Trigonal Hg4SrBiAs from first principles

This crystal was modelled from Li4SrAs2 (R-3m; itself a constructed crystal) by replacing Li by Hg, then making a 2 + 2 superlattice of As and Bi (0001) planes (on the ordered crystal's own axes).

VASP relaxed the cell in r2SCAN, with PBE PAW potentials (As, Sr_sv, Hg, Bi_d), a 450 eV cutoff, Gaussian smearing of 0.1 eV. A copy was also relaxed with PBEsol (VASP) and the machine-learned potential PET-OMAD-S.

Computing times, on virtual CPUs of a shared Intel Xeon server
Method | k-points | One run
r2SCAN (VASP) | 7×7×7 | 3.7 min on 16 CPUs
PBEsol (VASP) | 7×7×7 | 3.3 min on 8 CPUs
MS-B86bl (VASP) | 7×7×7 | 5.2 min on 12 CPUs
HSE06 (VASP) | 6×6×6 | 98 min on 16 CPUs
PET-OMAD-S | n/a | under 1 s on 1 CPU
One run is the wall time to compute the 14-atom cell from scratch, at fixed geometry with those k-points, plus any analysis of its bands, orbitals and charges, which differs between methods. HSE06 (VASP) takes its exact exchange from every second k-point along each axis.

A machine-learned potential finds that this structure, once disturbed, distorts and gains at least 36 meV per atom. The density of states is a broadened average over interpolated bands, and can be 20% or more from the value at the Fermi level itself. The k-mesh alone can make changes of about 3% in the density of states, so its trend here is hardly resolved.

The crystal is trigonal (R-3m). Its primitive cell in POSCAR format:
Hg4SrBiAs
1.0
5.1583 0 0
-2.5792 4.4673 0
2.5792 1.4891 17.0052
Hg Bi As Sr
8 2 2 2
Direct
0.131 0.5655 0.3034
0.141 0.0705 0.7884
0.869 0.9345 0.1966
0.859 0.4295 0.7116
0.3808 0.1904 0.4287
0.4053 0.7026 0.8921
0.6192 0.3096 0.0713
0.5947 0.7974 0.6079
0.2534 0.6267 0.1198
0.7466 0.8733 0.3802
0.2505 0.1252 0.6243
0.7495 0.3748 0.8757
0.0121 0.006 0.9819
0.9879 0.494 0.5181

At 0 K, PET-OMAD-S finds it unstable, with imaginary vibration in a supercell of 56 atoms (down to 42i cm⁻¹).

Method | Formation energy (eV/atom) | Volume per atom (Å³) | Density of states within 0.4 eV of E_F (states/eV per atom)
r2SCAN | −0.213 | 27.99 | 0.32
PBEsol | −0.225 | 26.73 | 0.33
PET-OMAD-S | −0.221 | 26.48 | n/a

It has no band gap in r2SCAN. It has none in HSE06 either.